Relaxed crystal structures

Cu2HgSnS4 (I-42m), relaxed in r2SCAN:
{"group": "I-42m", "cell": {"a": 5.587, "c": 10.933}, "sites": [["Cu", "4d", 0, 0.5, 0.25], ["Hg", "2a", 0, 0, 0], ["Sn", "2b", 0, 0, 0.5], ["S", "8i", 0.2399, 0.2399, 0.3588]]}

Hf3SnC (Cmcm), relaxed in r2SCAN+rVV10:
{"group": "Cmcm", "cell": {"a": 3.392, "b": 11.783, "c": 9.005}, "sites": [["Hf", "4c", 0, 0.0383, 0.25], ["Hf", "8f", 0, 0.3768, 0.0423], ["Sn", "4c", 0, 0.746, 0.25], ["C", "4a", 0, 0, 0]]}

CuSn2Sb3 (I-4m2), relaxed in r2SCAN+rVV10:
{"group": "I-4m2", "cell": {"a": 4.484, "c": 18.826}, "sites": [["Cu", "2a", 0, 0, 0], ["Sn", "4e", 0, 0, 0.345], ["Sb", "4f", 0, 0.5, 0.0631], ["Sb", "2d", 0, 0.5, 0.75]]}
